Relaxed structures from a DFT study of these cases:
- tricarbonyl(trimethylenemethane)ruthenium adsorbed on a full inhibitor layer of trimethoxy(propyl)silane (bound by Si(nPr)(OMe)3 → SiC5H13O2* + CH2O* + ½ H2; 2.0 per nm²) on bare W(110)
- the reaction Ru(tmm)(CO)3 → Ru(tmm)(CO)2* + CO* (Ru(tmm)(CO)3 = tricarbonyl(trimethylenemethane)ruthenium) at a full inhibitor layer of trimethoxy(propyl)silane (bound by Si(nPr)(OMe)3 → SiC5H13O2* + CH2O* + ½ H2; 2.0 per nm²) on bare W(110)
- the reaction [C5H13O2Si]* + Ru(tmm)(CO)3 → [C5H13O2Si]Ru(tmm)(CO)2* + CO (Ru(tmm)(CO)3 = tricarbonyl(trimethylenemethane)ruthenium) at a full inhibitor layer of trimethoxy(propyl)silane (bound by Si(nPr)(OMe)3 → SiC5H13O2* + CH2O* + ½ H2; 2.0 per nm²) on bare W(110)
- the reaction Ru(tmm)(CO)3 → C7H5O3Ru* + H* (by C-H scission; Ru(tmm)(CO)3 = tricarbonyl(trimethylenemethane)ruthenium) at a full inhibitor layer of trimethoxy(propyl)silane (bound by Si(nPr)(OMe)3 → SiC5H13O2* + CH2O* + ½ H2; 2.0 per nm²) on bare W(110)
- tricarbonyl(trimethylenemethane)ruthenium adsorbed on a full inhibitor layer of trimethoxy(propyl)silane (bound by Si(nPr)(OMe)3 → SiC5H13O2* + CH2O* + ½ H2; 2.0 per nm²), less one molecule per cell, on bare W(110)
- the reaction Ru(tmm)(CO)3 → C7H5O3Ru* + H* (by C-H scission; Ru(tmm)(CO)3 = tricarbonyl(trimethylenemethane)ruthenium) at a full inhibitor layer of trimethoxy(propyl)silane (bound by Si(nPr)(OMe)3 → SiC5H13O2* + CH2O* + ½ H2; 2.0 per nm²), less one molecule per cell, on bare W(110)

They can include metastable forms and reference structures, such as a clean host or a free molecule. Learned potentials proposed many of the starting structures, and made any amorphous part.

A slab (C25H51O12RuSi3W84), relaxed in r2SCAN+rVV10 with the first 42 atoms held:
176
Lattice="12.9382 0 0 -5.9863 11.47 0 0 0 30" pbc="T T F"
W 3.862 0.273 6
W 11.586 0.819 6
W 6.373 1.365 6
W 1.159 1.912 6
W 8.883 2.458 6
W 3.669 3.004 6
W -1.545 3.55 6
W 6.179 4.096 6
W 0.965 4.643 6
W 8.69 5.189 6
W 3.476 5.735 6
W -1.738 6.281 6
W 5.986 6.827 6
W 0.772 7.374 6
W 8.497 7.92 6
W 3.283 8.466 6
W -1.931 9.012 6
W 5.793 9.558 6
W 0.579 10.104 6
W -4.635 10.651 6
W 3.09 11.197 6
W 0 0 8.235
W 7.724 0.546 8.235
W 2.51 1.092 8.235
W 10.235 1.639 8.235
W 5.021 2.185 8.235
W -0.193 2.731 8.235
W 7.531 3.277 8.235
W 2.317 3.823 8.235
W 10.042 4.37 8.235
W 4.828 4.916 8.235
W -0.386 5.462 8.235
W 7.338 6.008 8.235
W 2.124 6.554 8.235
W -3.09 7.101 8.235
W 4.635 7.647 8.235
W -0.579 8.193 8.235
W 7.145 8.739 8.235
W 1.931 9.285 8.235
W -3.283 9.832 8.235
W 4.441 10.378 8.235
W -0.772 10.924 8.235
W 0.95 4.649 10.429
W -4.623 10.651 10.412
W 3.874 0.278 10.474
W 11.58 0.811 10.481
W 6.366 1.373 10.475
W 1.147 1.918 10.493
W 8.862 2.45 10.474
W 3.667 2.993 10.457
W -1.539 3.549 10.488
W 6.173 4.103 10.477
W 8.683 5.19 10.487
W 3.477 5.737 10.462
W -1.735 6.281 10.499
W 5.984 6.836 10.467
W 0.795 7.368 10.456
W 8.506 7.906 10.476
W 3.297 8.49 10.489
W -1.93 9.002 10.467
W 5.797 9.56 10.473
W 0.589 10.122 10.485
W 3.092 11.184 10.488
W 2.504 1.087 12.635
W 10.135 1.671 12.644
W 10.033 4.363 12.597
W 4.806 4.922 12.585
W 2.117 6.54 12.575
W -0.524 8.193 12.574
W 7.211 8.748 12.587
W -3.287 9.828 12.622
W 6.955 11.421 12.645
W 7.674 0.526 12.697
W 4.989 2.197 12.688
W -0.228 2.695 12.683
W 7.499 3.314 12.723
W 2.286 3.823 12.677
W -0.427 5.394 12.747
W 7.348 5.995 12.71
W 4.598 7.614 12.691
W -0.778 10.953 12.673
W -3.058 7.173 12.77
W 1.943 9.289 12.752
W 4.5 10.363 12.763
H 1.418 5.214 13.735
O -0.191 1.238 14.302
C -1.881 5.482 14.323
C -1.961 8.687 14.312
O -2.037 10.115 14.275
O 8.462 6.589 14.402
C 7.328 7.402 14.449
H 10.073 4.879 14.49
H -0.863 8.405 14.545
C 12.013 0.052 14.608
H 7.597 8.5 14.614
O 2.506 1.117 14.848
O 9.927 1.834 14.825
Si 2.977 2.782 14.82
O 4.679 2.428 14.889
O 7.594 3.124 14.904
O 4.386 7.572 14.908
Si 3.87 9.213 14.925
H 11.007 0.248 14.954
Si 8.233 1.522 14.955
O 2.159 8.997 14.997
H 6.635 7.094 15.23
H -2.482 8.306 15.189
H -1.426 3.079 15.276
H 6.583 10.938 15.336
H 2.723 6.453 15.447
H 4.756 0.42 15.451
H -4.248 10.826 15.542
H 0.548 5.443 15.61
H 4.295 5.629 15.551
H 6.264 4.431 15.747
C -1.532 6.026 15.657
C 3.775 6.575 15.721
H 0.935 10.52 15.657
C 5.063 1.403 15.809
C 10.667 2.612 15.774
C 2.025 0.332 15.935
H 6.137 1.433 15.899
C 7.264 4.043 15.948
H 7.984 4.864 15.95
H 0.371 8.866 15.986
C 1.243 9.519 15.96
H 10.028 3.39 16.189
C -0.175 6.041 16.152
H 2.28 4.57 16.257
H 6.552 9.227 16.35
H 1.166 0.818 16.401
C 2.482 3.52 16.482
H 9.453 6.619 16.458
H 11.022 1.961 16.573
C -2.415 6.664 16.623
H 0.229 6.961 16.565
H 2.817 0.195 16.674
H 1.491 3.107 16.693
C 4.454 9.68 16.681
H 8.934 0.197 16.82
C 8.296 1.085 16.832
H 4.623 1.603 16.784
H 3.853 6.865 16.773
H 4.536 10.764 16.777
H 7.283 3.529 16.908
H 1.701 9.539 16.949
H -2.08 7.614 17.037
C 5.795 9.078 17.124
H 8.942 1.871 17.239
H 5.704 7.994 17.238
H 3.686 9.382 17.406
H 4.401 3.697 17.478
H 6.491 0.093 17.564
C 3.361 3.468 17.739
Ru -1.424 5.069 17.691
C 7.212 0.85 17.887
H 6.635 1.765 18.051
C -0.528 3.433 18.117
H 3.364 2.456 18.158
H 6.436 10.771 18.319
H 2.863 5.465 18.431
C 6.286 9.693 18.428
O -0.071 2.436 18.486
C 9.897 4.481 18.508
H 7.231 9.25 18.748
C 2.89 4.442 18.815
O 8.898 4.188 19.008
C -0.692 6.132 19.069
H 2.4 10.952 19.099
C 7.833 0.418 19.212
H 1.883 4.198 19.153
H 5.558 9.544 19.23
H 8.533 1.173 19.575
H 3.552 4.425 19.683
O -0.224 6.777 19.9
H 7.071 0.268 19.979

A slab (C18H45O9Si3W84), relaxed in r2SCAN+rVV10 with the first 42 atoms held:
159
Lattice="12.9382 0 0 -5.9863 11.47 0 0 0 27.5" pbc="T T F"
W 3.862 0.273 6
W 11.586 0.819 6
W 6.373 1.365 6
W 1.159 1.912 6
W 8.883 2.458 6
W 3.669 3.004 6
W -1.545 3.55 6
W 6.179 4.096 6
W 0.965 4.643 6
W 8.69 5.189 6
W 3.476 5.735 6
W -1.738 6.281 6
W 5.986 6.827 6
W 0.772 7.374 6
W 8.497 7.92 6
W 3.283 8.466 6
W -1.931 9.012 6
W 5.793 9.558 6
W 0.579 10.104 6
W -4.635 10.651 6
W 3.09 11.197 6
W 0 0 8.235
W 7.724 0.546 8.235
W 2.51 1.092 8.235
W 10.235 1.639 8.235
W 5.021 2.185 8.235
W -0.193 2.731 8.235
W 7.531 3.277 8.235
W 2.317 3.823 8.235
W 10.042 4.37 8.235
W 4.828 4.916 8.235
W -0.386 5.462 8.235
W 7.338 6.008 8.235
W 2.124 6.554 8.235
W -3.09 7.101 8.235
W 4.635 7.647 8.235
W -0.579 8.193 8.235
W 7.145 8.739 8.235
W 1.931 9.285 8.235
W -3.283 9.832 8.235
W 4.441 10.378 8.235
W -0.772 10.924 8.235
W 0.94 4.647 10.433
W 0.804 7.383 10.448
W -4.631 10.646 10.421
W 3.875 0.272 10.477
W 11.578 0.811 10.494
W 6.365 1.368 10.482
W 1.139 1.914 10.489
W 8.859 2.438 10.473
W 3.666 2.992 10.459
W -1.552 3.543 10.475
W 6.175 4.103 10.477
W 8.691 5.185 10.478
W 3.481 5.734 10.458
W -1.734 6.295 10.457
W 5.985 6.836 10.471
W 8.502 7.907 10.48
W 3.297 8.492 10.495
W -1.926 9.006 10.473
W 5.798 9.562 10.482
W 0.587 10.12 10.503
W 3.091 11.183 10.489
W 10.081 4.4 12.544
W 2.507 1.07 12.628
W 10.142 1.689 12.641
W 2.287 3.827 12.647
W 4.798 4.922 12.592
W -0.372 5.422 12.609
W 2.116 6.531 12.564
W -0.529 8.13 12.611
W 7.213 8.741 12.612
W -3.305 9.825 12.621
W 7.693 0.539 12.716
W 4.982 2.187 12.692
W -0.213 2.732 12.698
W 7.484 3.316 12.693
W 7.366 6.011 12.714
W -3.033 7.161 12.737
W 4.606 7.61 12.685
W -0.78 10.929 12.693
W 6.948 11.446 12.669
W 1.943 9.298 12.758
W 4.503 10.369 12.782
O -0.208 1.283 14.324
O -2.046 9.997 14.284
O 8.572 6.526 14.403
C -1.944 8.553 14.356
C 7.429 7.338 14.482
C 11.952 0.124 14.634
H -0.843 8.331 14.603
H 7.687 8.433 14.648
O 2.497 1.105 14.844
O 9.987 2.097 14.85
Si 2.906 2.791 14.791
Si 8.316 1.614 14.917
O 4.619 2.501 14.927
O 7.61 3.186 14.911
O 4.406 7.552 14.917
Si 3.929 9.211 14.939
H 10.968 0.375 15.01
O 2.221 9.123 15.014
H -1.561 3.576 15.191
H -2.464 8.177 15.243
H 2.723 6.401 15.32
H 6.746 7.012 15.267
H 6.512 10.989 15.357
H 4.73 0.507 15.527
H -4.26 10.807 15.508
H 4.288 5.621 15.591
C 3.744 6.564 15.692
C 5.054 1.5 15.846
C 10.664 2.97 15.757
H 6.194 4.374 15.791
C 2.021 0.305 15.915
H 6.133 1.523 15.856
H 0.442 9.547 15.92
C 7.225 4.058 15.968
H 7.881 4.931 15.976
H 0.916 7.827 15.952
C 1.279 8.856 16.041
H 2.025 4.546 16.188
H 9.948 3.63 16.253
H 1.161 0.783 16.39
C 2.25 3.501 16.428
H 6.621 9.17 16.365
H 11.204 2.378 16.501
H 9.034 0.138 16.608
H 1.259 3.04 16.551
H 2.816 0.153 16.651
C 8.406 1.024 16.742
H 3.717 6.875 16.743
C 4.533 9.628 16.706
H 4.675 1.721 16.844
H 4.636 10.709 16.823
H 7.29 3.526 16.921
H 1.736 9.006 17.022
C 5.86 8.992 17.13
H 9.06 1.748 17.246
H 5.756 7.904 17.192
H 0.62 11.4 17.263
H 3.758 9.335 17.427
H 4.056 3.792 17.585
C 7.296 0.644 17.721
C 3.027 3.448 17.744
H 6.697 1.523 17.977
H 3.103 2.414 18.099
H 6.522 10.618 18.398
H 2.32 5.346 18.515
C 6.357 9.539 18.463
C 2.377 4.3 18.829
H 7.297 9.072 18.766
H 2.448 10.614 18.808
C 7.857 0.049 19.009
H 1.356 3.963 19.026
H 5.624 9.367 19.256
H 8.529 0.756 19.504
H 1.075 11.264 19.712
H 2.933 4.259 19.768

A slab (C18H45O9Si3W84), relaxed in r2SCAN+rVV10 with the first 42 atoms held:
159
Lattice="12.9382 0 0 -5.9863 11.47 0 0 0 27.5" pbc="T T F"
W 3.862 0.273 6
W 11.586 0.819 6
W 6.373 1.365 6
W 1.159 1.912 6
W 8.883 2.458 6
W 3.669 3.004 6
W -1.545 3.55 6
W 6.179 4.096 6
W 0.965 4.643 6
W 8.69 5.189 6
W 3.476 5.735 6
W -1.738 6.281 6
W 5.986 6.827 6
W 0.772 7.374 6
W 8.497 7.92 6
W 3.283 8.466 6
W -1.931 9.012 6
W 5.793 9.558 6
W 0.579 10.104 6
W -4.635 10.651 6
W 3.09 11.197 6
W 0 0 8.235
W 7.724 0.546 8.235
W 2.51 1.092 8.235
W 10.235 1.639 8.235
W 5.021 2.185 8.235
W -0.193 2.731 8.235
W 7.531 3.277 8.235
W 2.317 3.823 8.235
W 10.042 4.37 8.235
W 4.828 4.916 8.235
W -0.386 5.462 8.235
W 7.338 6.008 8.235
W 2.124 6.554 8.235
W -3.09 7.101 8.235
W 4.635 7.647 8.235
W -0.579 8.193 8.235
W 7.145 8.739 8.235
W 1.931 9.285 8.235
W -3.283 9.832 8.235
W 4.441 10.378 8.235
W -0.772 10.924 8.235
W 8.706 5.167 10.44
W -1.735 6.276 10.443
W -4.613 10.639 10.445
W 3.858 0.286 10.498
W 11.599 0.811 10.457
W 6.367 1.362 10.478
W 1.158 1.924 10.497
W 8.868 2.46 10.462
W 3.676 3.008 10.477
W -1.541 3.518 10.491
W 6.168 4.101 10.501
W 0.955 4.655 10.452
W 3.486 5.749 10.513
W 5.995 6.818 10.472
W 0.785 7.376 10.466
W 8.499 7.92 10.453
W 3.259 8.481 10.474
W -1.925 9.025 10.474
W 5.776 9.541 10.488
W 0.575 10.111 10.467
W 3.092 11.213 10.481
W 7.723 0.546 12.615
W 10.05 4.407 12.606
W -0.39 5.426 12.596
W 7.397 6.003 12.622
W -3.073 7.103 12.586
W -0.626 8.158 12.608
W 1.925 9.347 12.65
W 6.984 11.388 12.572
W 2.445 1.086 12.682
W 5.028 2.207 12.702
W -0.203 2.74 12.715
W 7.525 3.257 12.662
W 2.339 3.831 12.671
W 4.817 4.943 12.695
W 2.075 6.519 12.73
W 7.17 8.666 12.659
W -3.292 9.763 12.663
W 4.462 10.435 12.699
W -0.781 10.919 12.714
W 10.208 1.674 12.751
W 4.53 7.773 12.765
O 6.203 5.795 14.246
O 11.677 1.738 14.329
C 6.277 7.245 14.272
C 11.661 0.301 14.356
O -2.078 10.332 14.359
H 5.159 7.527 14.529
C -0.929 9.54 14.453
H -1.196 8.433 14.58
H 6.744 11.43 14.595
Si 3.094 2.843 14.824
O 2.551 1.201 14.926
O 4.782 2.394 14.888
Si 9.286 2.68 14.924
O 7.662 3.263 14.901
Si 3.15 7.991 14.85
O 1.937 9.202 14.911
O 2.105 6.633 14.958
H 10.316 4.987 15.113
H 6.766 7.575 15.194
H 5.115 11.426 15.229
H -0.305 9.839 15.296
H 1.396 11.108 15.403
H 6.352 1.338 15.649
H 0.427 5.65 15.553
H 3.104 10.775 15.618
H 4.784 0.471 15.673
H -0.611 3.864 15.711
H 0.34 7.421 15.726
C 2.109 10.352 15.734
H -4.323 11.025 15.741
C 5.282 1.428 15.826
C 10.193 4.114 15.784
C 0.982 6.545 15.831
H 6.017 4.023 15.858
C 1.83 0.603 15.992
C 7.086 3.945 16.02
H 5.609 9.265 16.013
H 0.87 1.111 16.142
O 9.261 1.499 16.107
H 7.504 4.947 16.116
H 2.819 4.75 16.213
C 2.709 3.691 16.473
C -1.408 3.815 16.462
H 9.49 4.479 16.545
H 1.628 3.555 16.625
H 4.408 6.979 16.639
C 3.952 7.98 16.573
H 5.105 1.783 16.841
H -1.381 2.787 16.837
H 1.919 10.086 16.78
H 2.42 0.666 16.91
H 7.289 3.366 16.925
H 1.333 6.454 16.862
C 5.013 9.035 16.905
H 4.52 9.975 17.175
H -1.225 5.821 17.272
H 3.163 7.986 17.337
C 9.232 1.631 17.511
H 4.526 3.621 17.639
C -1.137 4.784 17.608
H 9.434 2.652 17.849
C 3.456 3.441 17.786
H 6.485 7.699 17.765
H 8.249 1.33 17.894
H 9.987 0.973 17.954
H -0.14 4.649 18.035
C 5.941 8.608 18.036
H 3.36 2.397 18.102
H 6.677 9.381 18.269
H -1.866 4.643 18.412
H 3.068 5.401 18.626
C 2.958 4.35 18.906
H 5.376 8.393 18.947
H 1.9 4.171 19.112
H 3.511 4.191 19.834

A slab (C25H51O12RuSi3W84), relaxed in r2SCAN+rVV10 with the first 42 atoms held:
176
Lattice="12.9382 0 0 -5.9863 11.47 0 0 0 30" pbc="T T F"
W 3.862 0.273 6
W 11.586 0.819 6
W 6.373 1.365 6
W 1.159 1.912 6
W 8.883 2.458 6
W 3.669 3.004 6
W -1.545 3.55 6
W 6.179 4.096 6
W 0.965 4.643 6
W 8.69 5.189 6
W 3.476 5.735 6
W -1.738 6.281 6
W 5.986 6.827 6
W 0.772 7.374 6
W 8.497 7.92 6
W 3.283 8.466 6
W -1.931 9.012 6
W 5.793 9.558 6
W 0.579 10.104 6
W -4.635 10.651 6
W 3.09 11.197 6
W 0 0 8.235
W 7.724 0.546 8.235
W 2.51 1.092 8.235
W 10.235 1.639 8.235
W 5.021 2.185 8.235
W -0.193 2.731 8.235
W 7.531 3.277 8.235
W 2.317 3.823 8.235
W 10.042 4.37 8.235
W 4.828 4.916 8.235
W -0.386 5.462 8.235
W 7.338 6.008 8.235
W 2.124 6.554 8.235
W -3.09 7.101 8.235
W 4.635 7.647 8.235
W -0.579 8.193 8.235
W 7.145 8.739 8.235
W 1.931 9.285 8.235
W -3.283 9.832 8.235
W 4.441 10.378 8.235
W -0.772 10.924 8.235
W 0.977 4.657 10.424
W 8.708 5.176 10.449
W -1.729 6.265 10.43
W -4.62 10.639 10.43
W 3.854 0.291 10.493
W 11.596 0.823 10.452
W 6.369 1.365 10.484
W 1.163 1.935 10.478
W 8.878 2.459 10.477
W 3.683 3.011 10.475
W -1.53 3.524 10.508
W 6.172 4.091 10.502
W 3.488 5.756 10.504
W 6 6.813 10.48
W 0.781 7.367 10.481
W 8.494 7.92 10.471
W 3.25 8.485 10.468
W -1.93 9.014 10.48
W 5.769 9.532 10.481
W 0.578 10.108 10.463
W 3.093 11.213 10.488
W 6.974 11.419 12.49
W 7.716 0.531 12.619
W 2.352 3.853 12.642
W 9.976 4.355 12.625
W 7.389 5.935 12.629
W -0.594 8.199 12.586
W 2.425 1.133 12.676
W 5.029 2.214 12.716
W -0.186 2.73 12.695
W 7.538 3.222 12.705
W 4.824 4.936 12.688
W -0.405 5.463 12.661
W 2.09 6.528 12.746
W -3.118 7.148 12.685
W 7.13 8.628 12.679
W 1.921 9.353 12.677
W -3.329 9.876 12.709
W 4.456 10.428 12.678
W -0.795 10.933 12.688
W 10.2 1.638 12.822
W 4.508 7.793 12.755
C -1.626 5.186 14.158
O 6.149 5.796 14.236
C 6.208 7.245 14.239
C -3.876 8.215 14.238
C 11.714 0.313 14.301
O 11.763 1.748 14.312
O -2.053 10.433 14.331
O -4.621 9.284 14.433
C -0.939 9.59 14.433
H 5.095 7.523 14.507
H 6.805 11.424 14.486
H -1.216 8.51 14.636
Si 3.108 2.883 14.82
O 2.492 1.264 14.915
O 4.77 2.341 14.877
O 7.815 3.108 14.934
O 10.326 4.839 14.873
Si 3.191 7.934 14.913
O 2.1 6.61 14.969
O 2.155 9.266 14.987
Si 9.105 1.983 15.173
H 6.652 7.589 15.17
H -0.315 9.939 15.235
H 5.209 11.399 15.183
H 6.178 1.018 15.539
Ru -3.174 6.869 15.595
H 0.179 7.043 15.637
H 4.49 0.458 15.716
H 6.392 4.361 15.747
H 0.675 5.351 15.708
C 5.162 1.308 15.802
H -4.479 11.172 15.803
C 1.009 6.374 15.864
C 1.692 0.761 15.981
O 8.359 0.754 16.042
H 0.748 1.311 16.041
H 11.032 3.293 16.041
C 7.18 3.697 16.079
H 6.497 9.389 16.137
H 1.041 10.526 16.147
C 1.482 9.542 16.222
H 2.95 4.777 16.254
H 0.725 8.795 16.436
H -2.795 9.523 16.382
C 10.298 2.658 16.521
C 2.787 3.718 16.483
C 8.276 6.579 16.512
H 4.12 10.124 16.485
H 1.704 3.631 16.645
H 7.923 4.257 16.637
C 4.021 7.939 16.625
H 6.771 2.916 16.715
H 4.825 7.198 16.66
H 11.703 1.038 16.752
H 5.123 1.71 16.813
H 2.233 0.875 16.924
H 1.342 6.518 16.895
C -3.042 8.581 16.874
H 2.202 9.558 17.034
C 4.541 9.322 17.104
C 6.056 9.47 17.133
H 9.732 3.335 17.177
O 7.334 6.487 17.194
H 3.268 7.564 17.329
C 8.056 0.815 17.428
C 11.085 1.671 17.389
H -1.279 5.846 17.39
C -2.171 6.474 17.473
H -3.958 8.708 17.455
H 6.336 10.448 17.533
H 6.98 0.678 17.579
C -1.94 7.933 17.627
H 4.596 3.562 17.654
H -0.257 3.071 17.826
C 3.521 3.404 17.79
H 6.511 8.705 17.762
H 10.442 0.99 17.949
H 8.343 1.765 17.881
H 8.572 0.011 17.958
H 3.392 2.355 18.076
C -0.86 8.541 18.136
H 4.164 9.507 18.117
H -0.766 9.623 18.114
H -2.85 6.054 18.219
C -0.94 2.408 18.366
H -0.063 7.977 18.61
H 3.198 5.349 18.686
C 3.031 4.296 18.927
H -0.339 1.717 18.963
H -1.519 3.032 19.052
H 1.959 4.158 19.094
H 3.55 4.081 19.863

A slab (C25H51O12RuSi3W84), relaxed in r2SCAN+rVV10 with the first 42 atoms held:
176
Lattice="12.9382 0 0 -5.9863 11.47 0 0 0 30" pbc="T T F"
W 3.862 0.273 6
W 11.586 0.819 6
W 6.373 1.365 6
W 1.159 1.912 6
W 8.883 2.458 6
W 3.669 3.004 6
W -1.545 3.55 6
W 6.179 4.096 6
W 0.965 4.643 6
W 8.69 5.189 6
W 3.476 5.735 6
W -1.738 6.281 6
W 5.986 6.827 6
W 0.772 7.374 6
W 8.497 7.92 6
W 3.283 8.466 6
W -1.931 9.012 6
W 5.793 9.558 6
W 0.579 10.104 6
W -4.635 10.651 6
W 3.09 11.197 6
W 0 0 8.235
W 7.724 0.546 8.235
W 2.51 1.092 8.235
W 10.235 1.639 8.235
W 5.021 2.185 8.235
W -0.193 2.731 8.235
W 7.531 3.277 8.235
W 2.317 3.823 8.235
W 10.042 4.37 8.235
W 4.828 4.916 8.235
W -0.386 5.462 8.235
W 7.338 6.008 8.235
W 2.124 6.554 8.235
W -3.09 7.101 8.235
W 4.635 7.647 8.235
W -0.579 8.193 8.235
W 7.145 8.739 8.235
W 1.931 9.285 8.235
W -3.283 9.832 8.235
W 4.441 10.378 8.235
W -0.772 10.924 8.235
W 8.705 5.186 10.441
W -1.731 6.26 10.448
W -4.62 10.64 10.442
W 3.86 0.286 10.492
W 11.598 0.814 10.452
W 6.369 1.368 10.473
W 1.164 1.935 10.478
W 8.875 2.464 10.464
W 3.675 3.013 10.477
W -1.534 3.508 10.484
W 6.166 4.093 10.491
W 0.961 4.662 10.452
W 3.48 5.752 10.502
W 5.995 6.814 10.467
W 0.785 7.377 10.476
W 8.505 7.926 10.481
W 3.257 8.481 10.473
W -1.934 9.008 10.495
W 5.777 9.531 10.48
W 0.583 10.109 10.459
W 3.093 11.213 10.483
W -5.962 11.434 12.5
W 7.723 0.528 12.608
W -0.385 5.434 12.603
W 7.369 5.953 12.602
W -0.577 8.188 12.587
W 2.434 1.129 12.686
W 5.024 2.2 12.698
W -0.198 2.715 12.683
W 7.539 3.245 12.672
W 2.332 3.838 12.662
W 10.027 4.371 12.677
W 4.806 4.94 12.687
W 2.093 6.52 12.729
W 4.55 7.769 12.735
W 7.158 8.629 12.669
W 1.942 9.35 12.682
W -3.303 9.887 12.717
W 4.462 10.434 12.674
W -0.767 10.943 12.677
W 10.176 1.676 12.796
W -3.094 7.11 12.779
C -2.126 5.386 14.189
O 6.142 5.768 14.227
C 11.659 0.232 14.306
O 11.702 1.673 14.289
C 6.272 7.203 14.263
C -3.807 8.309 14.29
O -1.976 10.446 14.336
O -4.666 9.314 14.401
C -0.877 9.598 14.442
H 5.186 7.559 14.507
H 6.726 11.349 14.548
H -1.147 8.492 14.623
Si 3.163 2.853 14.815
O 4.812 2.276 14.85
O 7.583 3.002 14.889
Si 3.241 7.888 14.882
O 2.519 1.246 14.96
O 2.177 6.557 14.95
O 2.192 9.211 14.973
Si 9.118 2.23 15.086
H 6.759 7.505 15.191
H 5.091 11.353 15.166
O -1.627 5.632 15.306
H -0.256 9.917 15.262
H 6.235 0.922 15.419
H 0.306 7.106 15.646
H 6.001 4.004 15.737
H 0.697 5.388 15.73
C 5.283 1.296 15.795
H 0.644 1.579 15.809
Ru -2.772 7.391 15.764
H -4.731 11.366 15.839
H 4.561 0.487 15.872
C 1.525 0.945 15.94
C 7.047 3.814 15.946
C 1.097 6.389 15.865
O 8.827 0.843 16.015
H -0.888 3.331 16.003
H 7.584 4.752 15.992
H 9.845 4.37 16.126
H 1.278 10.639 16.125
H 3.114 4.776 16.241
H 5.808 9.147 16.164
C 1.624 9.616 16.223
H -3.136 10.093 16.235
C 9.938 3.322 16.397
C 2.896 3.727 16.469
H 0.81 8.959 16.519
H 1.811 3.7 16.639
H 4.749 6.949 16.607
C 4.12 7.848 16.562
C 8.753 6.821 16.671
H 4.38 9.998 16.68
H 5.425 1.773 16.763
C -1.558 3.038 16.814
H 1.947 1.104 16.936
H 7.151 3.284 16.893
H 1.462 6.515 16.888
C 4.968 9.091 16.865
C -3.145 9.199 16.851
H 11.536 1.961 16.955
H 2.394 9.58 16.989
H 9.302 3.216 17.283
O 7.824 6.577 17.331
C 8.767 0.851 17.438
H 3.371 7.712 17.353
H -4.077 9.144 17.421
H 4.701 3.482 17.632
H -0.734 7.138 17.733
C -1.76 7.511 17.69
C -1.927 8.98 17.668
H 7.935 1.459 17.81
C 3.623 3.353 17.765
H 2.627 11.303 17.79
H 9.694 1.22 17.882
H -1.287 4.859 17.94
H -1.246 10.969 17.927
H 3.468 2.299 18.018
C -1.174 3.784 18.085
C -1.055 9.912 18.079
C 5.496 9.115 18.294
H -0.137 3.584 18.371
H -2.367 7.014 18.449
H 6.104 8.231 18.498
H 6.113 9.999 18.476
H -0.153 9.639 18.616
H 3.365 5.283 18.712
H -1.811 3.493 18.925
C 3.171 4.229 18.929
H 4.672 9.129 19.013
H 2.099 4.121 19.109
H 3.696 3.976 19.852
